Relaxed structures from a DFT study of Cl at the Σ17 (530)[001] symmetric tilt grain boundary in bcc Mo

They can include metastable forms and reference structures, such as a clean host or a free molecule. Learned potentials proposed many of the starting structures, and made any amorphous part.

A periodic cell (1 Cl and 144 Mo atoms), relaxed in r2SCAN with the first 24 atoms held:
145
Lattice="9.4523 0 0 4.7262 9.186 0 0 0 26.3686" pbc="T T T"
Mo 3.284 4.9 0.523
Mo 6.435 4.9 0.523
Mo 9.585 4.9 0.523
Mo 4.811 7.105 0.649
Mo 7.962 7.105 0.649
Mo 11.112 7.105 0.649
Mo 2.116 0.154 1.606
Mo 5.267 0.154 1.606
Mo 8.418 0.154 1.606
Mo 3.649 2.293 1.946
Mo 6.8 2.293 1.946
Mo 9.951 2.293 1.946
Mo 6.012 6.886 24.422
Mo 9.163 6.886 24.422
Mo 12.314 6.886 24.422
Mo 4.479 4.747 24.763
Mo 7.63 4.747 24.763
Mo 10.781 4.747 24.763
Mo 2.448 2.512 25.72
Mo 5.598 2.512 25.72
Mo 8.749 2.512 25.72
Mo 0.921 0.307 25.845
Mo 4.072 0.307 25.845
Mo 7.223 0.307 25.845
Mo 5.053 4.448 2.568
Mo 8.203 4.448 2.568
Mo 11.354 4.448 2.57
Mo 3.492 6.645 3.025
Mo 6.642 6.644 3.024
Mo 9.794 6.644 3.025
Mo 5.16 8.766 3.632
Mo 8.31 8.764 3.63
Mo 11.461 8.765 3.63
Mo 2.012 1.784 4.156
Mo 5.163 1.783 4.156
Mo 8.314 1.786 4.157
Mo 3.561 3.932 4.68
Mo 6.712 3.932 4.682
Mo 9.863 3.933 4.677
Mo 5.135 6.094 5.207
Mo 8.286 6.092 5.209
Mo 11.437 6.095 5.211
Mo 6.723 8.247 5.76
Mo 9.874 8.246 5.762
Mo 13.023 8.251 5.764
Mo 3.577 1.228 6.283
Mo 6.726 1.228 6.286
Mo 9.875 1.233 6.287
Mo 1.991 3.397 6.835
Mo 5.151 3.399 6.83
Mo 8.296 3.397 6.843
Mo 3.574 5.563 7.361
Mo 6.726 5.561 7.364
Mo 9.875 5.56 7.363
Mo 5.164 7.715 7.905
Mo 8.316 7.713 7.909
Mo 11.468 7.714 7.921
Mo 2.018 0.686 8.432
Mo 5.172 0.686 8.436
Mo 8.313 0.691 8.446
Mo 3.576 2.85 8.942
Mo 6.745 2.842 8.974
Mo 9.869 2.844 8.977
Mo 5.141 5.046 9.492
Mo 8.291 5.047 9.518
Mo 11.44 5.041 9.506
Mo 6.799 7.166 10.088
Mo 9.949 7.165 10.099
Mo 13.095 7.168 10.1
Mo 0.478 0.147 10.536
Mo 3.674 0.154 10.552
Mo 6.804 0.165 10.588
Mo 1.952 2.317 11.07
Mo 5.126 2.331 11.097
Mo 8.236 2.324 11.203
Mo 3.471 4.495 11.538
Mo 6.605 4.479 11.562
Mo 9.746 4.505 11.573
Mo 5.412 6.716 12.392
Mo 8.577 6.713 12.488
Mo 11.73 6.674 12.477
Mo 7.029 8.79 12.635
Mo 13.261 8.892 12.633
Mo 10.13 8.851 12.656
Mo 3.793 2.019 13.285
Cl 1.476 1.802 13.355
Mo 6.321 2.041 13.721
Mo 10.939 4.22 13.722
Mo 4.619 4.417 13.71
Mo 7.765 4.395 13.729
Mo 8.86 2.094 14.292
Mo 11.998 8.947 14.801
Mo 5.652 8.965 14.813
Mo 8.879 8.985 14.827
Mo 10.497 6.826 15.13
Mo 4.195 6.883 15.141
Mo 7.341 6.877 15.166
Mo 2.789 4.708 15.814
Mo 5.953 4.722 15.818
Mo 9.091 4.735 15.844
Mo 4.328 2.526 16.185
Mo 7.428 2.54 16.352
Mo 10.607 2.556 16.374
Mo 2.671 0.402 16.865
Mo 5.823 0.395 16.853
Mo 8.962 0.384 16.898
Mo 5.838 7.396 17.387
Mo 8.99 7.399 17.387
Mo 12.141 7.392 17.389
Mo 4.302 5.257 17.909
Mo 7.453 5.259 17.937
Mo 10.608 5.267 17.929
Mo 2.734 3.084 18.459
Mo 5.867 3.087 18.463
Mo 9.039 3.087 18.469
Mo 1.142 0.921 19.017
Mo 4.289 0.935 18.991
Mo 7.437 0.928 19.018
Mo 4.297 7.951 19.537
Mo 7.446 7.96 19.529
Mo 10.596 7.96 19.526
Mo 5.885 5.803 20.08
Mo 9.036 5.8 20.081
Mo 12.187 5.802 20.079
Mo 4.308 3.631 20.595
Mo 7.457 3.635 20.616
Mo 10.616 3.632 20.606
Mo 2.729 1.479 21.161
Mo 5.875 1.478 21.162
Mo 9.027 1.48 21.159
Mo 5.884 8.505 21.693
Mo 9.035 8.509 21.685
Mo 12.184 8.506 21.692
Mo 4.341 6.357 22.208
Mo 7.492 6.364 22.209
Mo 10.642 6.361 22.207
Mo 2.776 4.161 22.738
Mo 5.928 4.16 22.736
Mo 9.078 4.159 22.74
Mo 1.111 2.042 23.346
Mo 4.261 2.043 23.341
Mo 7.412 2.041 23.348
Mo 7.407 9.031 23.8
Mo 10.556 9.03 23.8
Mo 13.708 9.03 23.799

A periodic cell (1 Cl and 143 Mo atoms), relaxed in r2SCAN with the first 24 atoms held:
144
Lattice="9.4523 0 0 4.7262 9.186 0 0 0 26.3686" pbc="T T T"
Mo 3.284 4.9 0.523
Mo 6.435 4.9 0.523
Mo 9.585 4.9 0.523
Mo 4.811 7.105 0.649
Mo 7.962 7.105 0.649
Mo 11.112 7.105 0.649
Mo 2.116 0.154 1.606
Mo 5.267 0.154 1.606
Mo 8.418 0.154 1.606
Mo 3.649 2.293 1.946
Mo 6.8 2.293 1.946
Mo 9.951 2.293 1.946
Mo 6.012 6.886 24.422
Mo 9.163 6.886 24.422
Mo 12.314 6.886 24.422
Mo 4.479 4.747 24.763
Mo 7.63 4.747 24.763
Mo 10.781 4.747 24.763
Mo 2.448 2.512 25.72
Mo 5.598 2.512 25.72
Mo 8.749 2.512 25.72
Mo 0.921 0.307 25.845
Mo 4.072 0.307 25.845
Mo 7.223 0.307 25.845
Mo 5.046 4.434 2.58
Mo 8.196 4.431 2.58
Mo 11.348 4.434 2.579
Mo 3.479 6.626 3.043
Mo 6.631 6.627 3.043
Mo 9.78 6.626 3.042
Mo 5.14 8.739 3.64
Mo 8.291 8.743 3.644
Mo 11.441 8.742 3.646
Mo 1.984 1.752 4.176
Mo 5.136 1.754 4.179
Mo 8.287 1.753 4.18
Mo 3.531 3.894 4.7
Mo 6.683 3.892 4.698
Mo 9.832 3.896 4.703
Mo 5.101 6.053 5.233
Mo 8.253 6.053 5.232
Mo 11.402 6.054 5.237
Mo 6.688 8.209 5.793
Mo 9.841 8.202 5.79
Mo 12.987 8.204 5.794
Mo 3.537 1.179 6.32
Mo 6.685 1.176 6.326
Mo 9.835 1.182 6.311
Mo 1.945 3.331 6.869
Mo 5.103 3.336 6.875
Mo 8.253 3.333 6.873
Mo 3.528 5.496 7.394
Mo 6.676 5.491 7.389
Mo 9.828 5.497 7.397
Mo 5.111 7.644 7.936
Mo 8.266 7.639 7.93
Mo 11.416 7.646 7.954
Mo 1.966 0.623 8.498
Mo 5.119 0.609 8.494
Mo 8.263 0.619 8.495
Mo 6.65 2.745 9.034
Mo 3.503 2.771 9.014
Mo 9.802 2.751 9.029
Mo 5.069 4.982 9.53
Mo 8.22 4.956 9.528
Mo 11.367 4.95 9.531
Mo 6.739 7.069 10.127
Mo 13.039 7.086 10.146
Mo 9.891 7.049 10.173
Mo 3.591 0.044 10.553
Mo 0.459 0.069 10.566
Mo 11.479 9.156 10.657
Mo 4.984 2.326 11.167
Mo 1.823 2.227 11.307
Mo 8.141 2.206 11.283
Mo 3.343 4.417 11.572
Mo 6.525 4.389 11.569
Mo 9.652 4.366 11.584
Mo 8.616 6.6 12.534
Cl 5.383 0.42 12.576
Mo 5.473 6.609 12.609
Mo 6.968 8.8 12.623
Mo 11.789 6.621 12.71
Mo 13.422 8.804 12.68
Mo 4.518 4.293 13.729
Mo 7.704 4.321 13.726
Mo 10.843 4.295 13.712
Mo 9.238 2.14 13.935
Mo 2.886 2.118 14.021
Mo 6.06 2.204 14.075
Mo 8.996 9.035 14.646
Mo 5.818 9.114 14.762
Mo 12.158 9.102 14.783
Mo 10.579 6.937 15.113
Mo 7.43 6.964 15.132
Mo 4.276 6.939 15.157
Mo 2.814 4.817 15.777
Mo 5.965 4.829 15.77
Mo 9.12 4.801 15.775
Mo 4.388 2.596 16.252
Mo 7.535 2.623 16.264
Mo 10.689 2.6 16.254
Mo 2.767 0.462 16.799
Mo 5.899 0.454 16.801
Mo 9.058 0.469 16.811
Mo 9.057 7.477 17.337
Mo 5.911 7.475 17.355
Mo 12.206 7.47 17.37
Mo 4.352 5.315 17.895
Mo 7.501 5.321 17.889
Mo 10.653 5.319 17.889
Mo 2.777 3.147 18.422
Mo 5.927 3.147 18.421
Mo 9.081 3.142 18.432
Mo 1.195 0.99 18.983
Mo 4.345 0.987 18.964
Mo 7.492 0.991 18.972
Mo 4.34 8.016 19.498
Mo 7.495 8.012 19.496
Mo 10.639 8.009 19.502
Mo 9.075 5.85 20.049
Mo 5.924 5.848 20.054
Mo 12.226 5.847 20.058
Mo 4.345 3.673 20.584
Mo 7.497 3.677 20.583
Mo 10.648 3.679 20.581
Mo 2.758 1.518 21.132
Mo 5.91 1.518 21.134
Mo 9.06 1.516 21.14
Mo 5.911 8.538 21.672
Mo 9.061 8.54 21.668
Mo 12.211 8.541 21.669
Mo 4.364 6.39 22.192
Mo 7.517 6.39 22.193
Mo 10.668 6.388 22.195
Mo 2.792 4.184 22.722
Mo 5.942 4.186 22.723
Mo 9.092 4.187 22.721
Mo 1.123 2.06 23.328
Mo 4.275 2.059 23.33
Mo 7.425 2.06 23.332
Mo 7.417 9.05 23.784
Mo 10.567 9.049 23.787
Mo 13.718 9.048 23.788

A periodic cell (1 Cl and 144 Mo atoms), relaxed in r2SCAN with the first 24 atoms held:
145
Lattice="9.4523 0 0 4.7262 9.186 0 0 0 26.3686" pbc="T T T"
Mo 3.284 4.9 0.523
Mo 6.435 4.9 0.523
Mo 9.585 4.9 0.523
Mo 4.811 7.105 0.649
Mo 7.962 7.105 0.649
Mo 11.112 7.105 0.649
Mo 2.116 0.154 1.606
Mo 5.267 0.154 1.606
Mo 8.418 0.154 1.606
Mo 3.649 2.293 1.946
Mo 6.8 2.293 1.946
Mo 9.951 2.293 1.946
Mo 6.012 6.886 24.422
Mo 9.163 6.886 24.422
Mo 12.314 6.886 24.422
Mo 4.479 4.747 24.763
Mo 7.63 4.747 24.763
Mo 10.781 4.747 24.763
Mo 2.448 2.512 25.72
Mo 5.598 2.512 25.72
Mo 8.749 2.512 25.72
Mo 0.921 0.307 25.845
Mo 4.072 0.307 25.845
Mo 7.223 0.307 25.845
Mo 5.04 4.434 2.567
Mo 8.191 4.433 2.567
Mo 11.342 4.435 2.568
Mo 3.469 6.632 3.025
Mo 6.62 6.629 3.023
Mo 9.773 6.631 3.023
Mo 5.133 8.745 3.631
Mo 8.284 8.745 3.629
Mo 11.434 8.745 3.628
Mo 1.977 1.762 4.159
Mo 5.126 1.761 4.161
Mo 8.279 1.758 4.16
Mo 3.525 3.906 4.682
Mo 6.673 3.903 4.679
Mo 9.825 3.902 4.679
Mo 5.09 6.061 5.209
Mo 8.242 6.061 5.206
Mo 11.395 6.061 5.21
Mo 6.676 8.215 5.755
Mo 9.833 8.212 5.763
Mo 12.98 8.212 5.771
Mo 3.523 1.196 6.288
Mo 6.674 1.191 6.291
Mo 9.825 1.192 6.29
Mo 1.935 3.349 6.835
Mo 8.235 3.347 6.832
Mo 5.085 3.35 6.846
Mo 3.508 5.509 7.369
Mo 6.649 5.508 7.355
Mo 9.806 5.504 7.354
Mo 5.074 7.657 7.915
Mo 8.243 7.663 7.884
Mo 11.397 7.656 7.913
Mo 1.94 0.647 8.437
Mo 5.092 0.645 8.444
Mo 8.245 0.65 8.451
Mo 3.484 2.781 8.987
Mo 6.625 2.783 8.985
Mo 9.776 2.779 8.981
Mo 11.368 4.947 9.473
Mo 5.047 4.971 9.527
Mo 8.174 4.956 9.475
Mo 6.694 7.117 10.043
Mo 9.856 7.107 10.025
Mo 13.015 7.102 10.139
Mo 0.445 0.096 10.547
Mo 3.586 0.111 10.52
Mo 6.758 0.118 10.534
Mo 1.806 2.267 11.213
Mo 8.1 2.251 11.245
Mo 4.948 2.225 11.265
Mo 6.477 4.349 11.583
Mo 9.559 4.312 11.559
Mo 3.35 4.385 11.55
Mo 8.016 6.684 12.213
Cl 10.329 6.462 12.301
Mo 5.444 6.64 12.569
Mo 6.987 9.014 12.641
Mo 10.187 8.833 12.654
Mo 13.287 8.986 12.658
Mo 12.407 6.589 13.257
Mo 10.946 4.243 13.724
Mo 4.618 4.272 13.72
Mo 7.75 4.313 13.741
Mo 3.028 2.157 13.906
Mo 6.169 2.098 13.953
Mo 9.323 2.142 13.979
Mo 5.818 9.102 14.803
Mo 8.969 9.082 14.782
Mo 12.128 9.123 14.837
Mo 7.456 6.925 15.123
Mo 4.388 6.946 15.309
Mo 10.633 6.952 15.317
Mo 2.876 4.771 15.819
Mo 6.019 4.776 15.795
Mo 9.168 4.786 15.804
Mo 4.425 2.591 16.279
Mo 7.582 2.602 16.277
Mo 10.732 2.598 16.276
Mo 2.78 0.467 16.844
Mo 5.919 0.479 16.869
Mo 9.079 0.474 16.881
Mo 5.948 7.458 17.407
Mo 9.077 7.455 17.397
Mo 12.226 7.46 17.415
Mo 4.383 5.297 17.937
Mo 7.533 5.301 17.918
Mo 10.683 5.29 17.938
Mo 2.803 3.132 18.461
Mo 5.955 3.14 18.455
Mo 9.105 3.142 18.461
Mo 1.212 0.984 19.006
Mo 4.359 0.982 19.007
Mo 7.512 0.983 19.01
Mo 4.364 8.005 19.542
Mo 7.513 8.002 19.522
Mo 10.657 8.002 19.534
Mo 5.941 5.835 20.088
Mo 9.09 5.836 20.085
Mo 12.242 5.837 20.084
Mo 4.358 3.665 20.608
Mo 7.508 3.67 20.606
Mo 10.66 3.665 20.61
Mo 2.774 1.507 21.157
Mo 5.924 1.512 21.158
Mo 9.075 1.513 21.16
Mo 5.92 8.534 21.688
Mo 9.072 8.534 21.692
Mo 12.222 8.534 21.693
Mo 4.376 6.382 22.214
Mo 7.526 6.386 22.21
Mo 10.676 6.384 22.212
Mo 2.8 4.177 22.738
Mo 5.952 4.178 22.738
Mo 9.102 4.179 22.738
Mo 1.13 2.054 23.346
Mo 4.282 2.055 23.347
Mo 7.432 2.056 23.346
Mo 7.42 9.042 23.799
Mo 10.571 9.043 23.798
Mo 13.723 9.042 23.798

A periodic cell (1 Cl and 144 Mo atoms), relaxed in r2SCAN with the first 24 atoms held:
145
Lattice="9.4523 0 0 4.7262 9.186 0 0 0 26.3686" pbc="T T T"
Mo 3.284 4.9 0.523
Mo 6.435 4.9 0.523
Mo 9.585 4.9 0.523
Mo 4.811 7.105 0.649
Mo 7.962 7.105 0.649
Mo 11.112 7.105 0.649
Mo 2.116 0.154 1.606
Mo 5.267 0.154 1.606
Mo 8.418 0.154 1.606
Mo 3.649 2.293 1.946
Mo 6.8 2.293 1.946
Mo 9.951 2.293 1.946
Mo 6.012 6.886 24.422
Mo 9.163 6.886 24.422
Mo 12.314 6.886 24.422
Mo 4.479 4.747 24.763
Mo 7.63 4.747 24.763
Mo 10.781 4.747 24.763
Mo 2.448 2.512 25.72
Mo 5.598 2.512 25.72
Mo 8.749 2.512 25.72
Mo 0.921 0.307 25.845
Mo 4.072 0.307 25.845
Mo 7.223 0.307 25.845
Mo 5.059 4.429 2.568
Mo 8.209 4.429 2.57
Mo 11.359 4.429 2.569
Mo 3.498 6.623 3.025
Mo 6.65 6.621 3.025
Mo 9.801 6.623 3.025
Mo 5.163 8.737 3.628
Mo 8.314 8.735 3.624
Mo 11.464 8.736 3.627
Mo 2.014 1.752 4.16
Mo 5.167 1.752 4.161
Mo 8.314 1.752 4.161
Mo 3.567 3.894 4.683
Mo 6.718 3.893 4.686
Mo 9.867 3.895 4.68
Mo 5.142 6.049 5.209
Mo 8.29 6.05 5.212
Mo 11.443 6.052 5.211
Mo 6.733 8.195 5.76
Mo 9.882 8.2 5.765
Mo 13.033 8.201 5.763
Mo 3.589 1.171 6.277
Mo 6.736 1.177 6.291
Mo 9.887 1.178 6.288
Mo 2.007 3.341 6.835
Mo 5.158 3.338 6.844
Mo 8.302 3.337 6.846
Mo 3.585 5.499 7.364
Mo 6.734 5.491 7.374
Mo 9.885 5.496 7.37
Mo 5.177 7.633 7.898
Mo 8.328 7.636 7.91
Mo 11.48 7.645 7.912
Mo 2.045 0.614 8.417
Mo 8.331 0.619 8.444
Mo 5.192 0.619 8.452
Mo 3.607 2.768 8.943
Mo 6.74 2.752 9.01
Mo 9.875 2.769 8.969
Mo 5.14 4.962 9.522
Mo 8.289 4.963 9.513
Mo 11.445 4.974 9.494
Mo 3.646 7.068 10.107
Mo 6.808 7.059 10.117
Mo 9.965 7.07 10.118
Mo 3.714 0.036 10.533
Mo 5.263 9.169 10.465
Mo 6.841 0.072 10.561
Mo 2.041 2.279 11.024
Mo 8.246 2.243 11.198
Mo 5.049 2.211 11.265
Mo 9.726 4.441 11.55
Mo 3.429 4.402 11.552
Mo 6.57 4.351 11.564
Mo 5.487 6.576 12.605
Mo 8.638 6.612 12.606
Mo 11.766 6.646 12.551
Mo 13.322 8.748 12.648
Mo 10.205 8.85 12.65
Cl 0.804 1.299 12.65
Mo 7.125 8.73 12.652
Mo 4.479 4.268 13.744
Mo 10.782 4.373 13.748
Mo 7.624 4.316 13.757
Mo 6.004 2.118 13.985
Mo 2.806 2.157 14.115
Mo 8.978 2.169 14.294
Mo 5.737 9.036 14.831
Mo 8.884 9.113 14.759
Mo 12.017 9.083 14.774
Mo 4.201 6.932 15.161
Mo 7.369 6.937 15.176
Mo 10.499 6.937 15.155
Mo 2.744 4.817 15.807
Mo 5.894 4.814 15.791
Mo 9.041 4.828 15.824
Mo 4.295 2.6 16.282
Mo 10.611 2.621 16.327
Mo 7.419 2.615 16.362
Mo 5.827 0.461 16.849
Mo 2.684 0.46 16.861
Mo 8.973 0.454 16.887
Mo 5.837 7.47 17.387
Mo 8.988 7.479 17.384
Mo 12.142 7.472 17.384
Mo 4.289 5.317 17.916
Mo 7.436 5.326 17.927
Mo 10.589 5.322 17.922
Mo 2.722 3.148 18.464
Mo 5.865 3.15 18.464
Mo 9.018 3.154 18.472
Mo 1.134 0.987 19.009
Mo 4.285 0.986 19.006
Mo 7.432 0.979 19.021
Mo 4.289 8.005 19.534
Mo 7.439 8.01 19.531
Mo 10.591 8.01 19.528
Mo 5.877 5.849 20.078
Mo 9.029 5.851 20.079
Mo 12.18 5.851 20.077
Mo 4.303 3.675 20.603
Mo 7.453 3.676 20.606
Mo 10.607 3.677 20.611
Mo 2.724 1.514 21.163
Mo 5.87 1.515 21.163
Mo 9.024 1.516 21.163
Mo 5.877 8.539 21.691
Mo 9.029 8.539 21.691
Mo 12.178 8.538 21.695
Mo 4.338 6.387 22.21
Mo 7.49 6.388 22.21
Mo 10.64 6.389 22.211
Mo 2.772 4.186 22.733
Mo 5.924 4.184 22.735
Mo 9.076 4.184 22.735
Mo 1.104 2.06 23.348
Mo 4.254 2.06 23.343
Mo 7.405 2.061 23.345
Mo 7.402 9.045 23.8
Mo 10.553 9.046 23.8
Mo 13.704 9.046 23.801

A periodic cell (1 Cl and 143 Mo atoms), relaxed in r2SCAN with the first 24 atoms held:
144
Lattice="9.4523 0 0 4.7262 9.186 0 0 0 26.3686" pbc="T T T"
Mo 3.284 4.9 0.523
Mo 6.435 4.9 0.523
Mo 9.585 4.9 0.523
Mo 4.811 7.105 0.649
Mo 7.962 7.105 0.649
Mo 11.112 7.105 0.649
Mo 2.116 0.154 1.606
Mo 5.267 0.154 1.606
Mo 8.418 0.154 1.606
Mo 3.649 2.293 1.946
Mo 6.8 2.293 1.946
Mo 9.951 2.293 1.946
Mo 6.012 6.886 24.422
Mo 9.163 6.886 24.422
Mo 12.314 6.886 24.422
Mo 4.479 4.747 24.763
Mo 7.63 4.747 24.763
Mo 10.781 4.747 24.763
Mo 2.448 2.512 25.72
Mo 5.598 2.512 25.72
Mo 8.749 2.512 25.72
Mo 0.921 0.307 25.845
Mo 4.072 0.307 25.845
Mo 7.223 0.307 25.845
Mo 5.057 4.429 2.579
Mo 8.206 4.427 2.58
Mo 11.359 4.428 2.579
Mo 3.499 6.622 3.037
Mo 6.649 6.622 3.033
Mo 9.799 6.618 3.033
Mo 5.155 8.734 3.636
Mo 8.307 8.731 3.633
Mo 11.459 8.735 3.636
Mo 2.002 1.747 4.17
Mo 8.305 1.75 4.179
Mo 5.158 1.751 4.176
Mo 3.555 3.889 4.698
Mo 6.71 3.89 4.692
Mo 9.861 3.888 4.7
Mo 5.131 6.041 5.233
Mo 8.279 6.038 5.228
Mo 11.431 6.048 5.229
Mo 6.718 8.188 5.778
Mo 9.872 8.185 5.772
Mo 13.023 8.194 5.784
Mo 3.572 1.158 6.286
Mo 6.725 1.167 6.308
Mo 9.871 1.169 6.301
Mo 1.987 3.331 6.86
Mo 5.136 3.325 6.877
Mo 8.295 3.324 6.883
Mo 3.567 5.501 7.394
Mo 6.713 5.479 7.391
Mo 9.865 5.487 7.393
Mo 5.163 7.634 7.935
Mo 8.313 7.615 7.916
Mo 11.471 7.636 7.94
Mo 2.014 0.618 8.431
Mo 5.176 0.598 8.442
Mo 8.324 0.615 8.489
Mo 3.579 2.757 8.946
Mo 6.703 2.739 9.018
Mo 9.855 2.748 9.021
Mo 11.39 4.94 9.508
Mo 5.092 4.961 9.542
Mo 8.249 4.951 9.55
Mo 6.776 7.055 10.125
Mo 9.954 7.061 10.131
Mo 3.665 7.079 10.174
Mo 0.555 0.09 10.55
Mo 8.452 9.154 10.507
Mo 6.835 0.044 10.581
Mo 5.097 2.194 11.181
Mo 8.159 2.212 11.294
Mo 3.307 4.312 11.536
Mo 6.508 4.357 11.575
Mo 9.667 4.355 11.571
Cl 2.541 1.846 11.753
Mo 8.649 6.599 12.584
Mo 11.819 6.614 12.631
Mo 13.401 8.872 12.64
Mo 5.51 6.631 12.655
Mo 7.1 8.711 12.682
Mo 10.236 8.806 12.667
Mo 4.477 4.283 13.686
Mo 7.636 4.301 13.734
Mo 10.759 4.344 13.758
Mo 6.013 2.133 13.977
Mo 9.121 2.148 14.065
Mo 2.78 2.114 14.207
Mo 5.744 9.122 14.747
Mo 12.067 9.118 14.741
Mo 8.916 9.116 14.754
Mo 4.216 6.95 15.138
Mo 7.372 6.943 15.155
Mo 10.522 6.955 15.151
Mo 2.773 4.837 15.782
Mo 5.91 4.816 15.753
Mo 9.065 4.825 15.786
Mo 4.338 2.617 16.271
Mo 7.479 2.614 16.273
Mo 10.641 2.617 16.3
Mo 5.861 0.47 16.828
Mo 9.009 0.467 16.832
Mo 2.707 0.457 16.854
Mo 5.862 7.477 17.357
Mo 9.011 7.481 17.365
Mo 12.163 7.483 17.365
Mo 4.311 5.323 17.894
Mo 7.455 5.323 17.898
Mo 10.61 5.324 17.902
Mo 2.738 3.155 18.44
Mo 5.89 3.155 18.438
Mo 9.036 3.155 18.442
Mo 1.152 0.99 18.994
Mo 4.307 0.994 18.988
Mo 7.455 0.991 18.991
Mo 4.308 8.013 19.512
Mo 7.458 8.009 19.517
Mo 10.609 8.014 19.509
Mo 5.892 5.854 20.059
Mo 9.043 5.853 20.063
Mo 12.195 5.853 20.062
Mo 4.32 3.68 20.591
Mo 7.468 3.68 20.587
Mo 10.618 3.68 20.594
Mo 2.736 1.52 21.145
Mo 5.886 1.519 21.147
Mo 9.036 1.52 21.148
Mo 5.888 8.541 21.68
Mo 9.039 8.543 21.679
Mo 12.189 8.541 21.678
Mo 4.347 6.391 22.201
Mo 7.498 6.389 22.2
Mo 10.648 6.392 22.201
Mo 2.778 4.188 22.724
Mo 5.927 4.188 22.725
Mo 9.079 4.188 22.726
Mo 1.109 2.062 23.337
Mo 4.259 2.062 23.336
Mo 7.41 2.062 23.332
Mo 7.407 9.049 23.792
Mo 10.558 9.05 23.793
Mo 13.708 9.049 23.793

A periodic cell (1 Cl and 143 Mo atoms), relaxed in r2SCAN with the first 24 atoms held:
144
Lattice="9.4523 0 0 4.7262 9.186 0 0 0 26.3686" pbc="T T T"
Mo 3.284 4.9 0.523
Mo 6.435 4.9 0.523
Mo 9.585 4.9 0.523
Mo 4.811 7.105 0.649
Mo 7.962 7.105 0.649
Mo 11.112 7.105 0.649
Mo 2.116 0.154 1.606
Mo 5.267 0.154 1.606
Mo 8.418 0.154 1.606
Mo 3.649 2.293 1.946
Mo 6.8 2.293 1.946
Mo 9.951 2.293 1.946
Mo 6.012 6.886 24.422
Mo 9.163 6.886 24.422
Mo 12.314 6.886 24.422
Mo 4.479 4.747 24.763
Mo 7.63 4.747 24.763
Mo 10.781 4.747 24.763
Mo 2.448 2.512 25.72
Mo 5.598 2.512 25.72
Mo 8.749 2.512 25.72
Mo 0.921 0.307 25.845
Mo 4.072 0.307 25.845
Mo 7.223 0.307 25.845
Mo 5.04 4.454 2.576
Mo 8.191 4.455 2.574
Mo 11.341 4.456 2.578
Mo 3.472 6.65 3.032
Mo 6.62 6.653 3.035
Mo 9.773 6.652 3.037
Mo 5.137 8.775 3.644
Mo 8.288 8.775 3.644
Mo 11.441 8.773 3.644
Mo 1.98 1.791 4.17
Mo 5.132 1.79 4.167
Mo 8.282 1.794 4.167
Mo 3.525 3.942 4.692
Mo 6.677 3.939 4.689
Mo 9.829 3.938 4.691
Mo 5.095 6.107 5.226
Mo 8.25 6.102 5.219
Mo 11.399 6.106 5.228
Mo 6.685 8.262 5.783
Mo 9.832 8.262 5.785
Mo 12.982 8.262 5.773
Mo 3.53 1.248 6.309
Mo 6.684 1.242 6.307
Mo 9.831 1.242 6.314
Mo 1.941 3.408 6.861
Mo 5.091 3.399 6.851
Mo 8.244 3.402 6.854
Mo 3.511 5.566 7.384
Mo 6.665 5.558 7.364
Mo 9.82 5.566 7.371
Mo 5.105 7.727 7.947
Mo 8.251 7.73 7.927
Mo 11.396 7.73 7.948
Mo 1.944 0.731 8.472
Mo 5.101 0.718 8.476
Mo 8.25 0.708 8.474
Mo 3.49 2.867 9.019
Mo 6.646 2.853 8.996
Mo 9.797 2.871 9.013
Mo 5.056 5.031 9.512
Mo 8.217 5.046 9.497
Mo 11.363 5.05 9.548
Mo 6.686 7.196 10.033
Mo 9.86 7.183 10.099
Mo 13.004 7.179 10.101
Mo 0.436 0.217 10.594
Mo 3.593 0.189 10.561
Mo 6.729 0.208 10.61
Mo 4.996 2.346 11.249
Mo 8.167 2.337 11.214
Mo 1.829 2.364 11.259
Mo 6.491 4.429 11.572
Mo 3.381 4.501 11.626
Mo 9.659 4.546 11.604
Mo 5.144 6.708 12.265
Mo 11.55 6.714 12.399
Mo 6.949 8.873 12.62
Mo 10.055 8.862 12.646
Mo 13.21 8.879 12.633
Cl 7.648 6.445 12.796
Mo 7.825 4.146 13.746
Mo 4.67 4.244 13.738
Mo 10.959 4.268 13.703
Mo 6.244 2.044 13.779
Mo 3.064 2.052 13.834
Mo 9.385 2.053 13.814
Mo 5.775 8.974 14.767
Mo 8.953 9.033 14.829
Mo 12.077 8.989 14.801
Mo 4.253 6.835 15.091
Mo 10.584 6.846 15.148
Mo 7.465 6.831 15.255
Mo 2.869 4.686 15.787
Mo 6.02 4.678 15.813
Mo 9.195 4.672 15.807
Mo 4.426 2.511 16.241
Mo 7.574 2.491 16.241
Mo 10.73 2.497 16.235
Mo 2.745 0.399 16.842
Mo 5.906 0.392 16.844
Mo 9.059 0.381 16.818
Mo 5.911 7.37 17.353
Mo 9.057 7.369 17.371
Mo 12.217 7.372 17.357
Mo 4.369 5.23 17.894
Mo 7.523 5.22 17.917
Mo 10.676 5.227 17.902
Mo 2.793 3.067 18.438
Mo 5.944 3.065 18.445
Mo 9.095 3.06 18.437
Mo 1.201 0.912 18.979
Mo 4.352 0.914 18.982
Mo 7.507 0.912 18.981
Mo 4.35 7.942 19.504
Mo 7.502 7.941 19.507
Mo 10.654 7.943 19.507
Mo 5.931 5.786 20.063
Mo 9.084 5.783 20.066
Mo 12.234 5.783 20.064
Mo 4.352 3.619 20.587
Mo 7.504 3.614 20.592
Mo 10.654 3.617 20.59
Mo 2.767 1.468 21.14
Mo 5.919 1.467 21.144
Mo 9.069 1.468 21.14
Mo 5.916 8.495 21.676
Mo 9.068 8.495 21.676
Mo 12.219 8.493 21.672
Mo 4.368 6.351 22.197
Mo 7.519 6.351 22.197
Mo 10.67 6.352 22.198
Mo 2.797 4.152 22.731
Mo 5.947 4.153 22.731
Mo 9.098 4.152 22.733
Mo 1.132 2.035 23.335
Mo 4.283 2.036 23.336
Mo 7.432 2.034 23.335
Mo 7.422 9.027 23.79
Mo 10.573 9.025 23.791
Mo 13.723 9.026 23.79
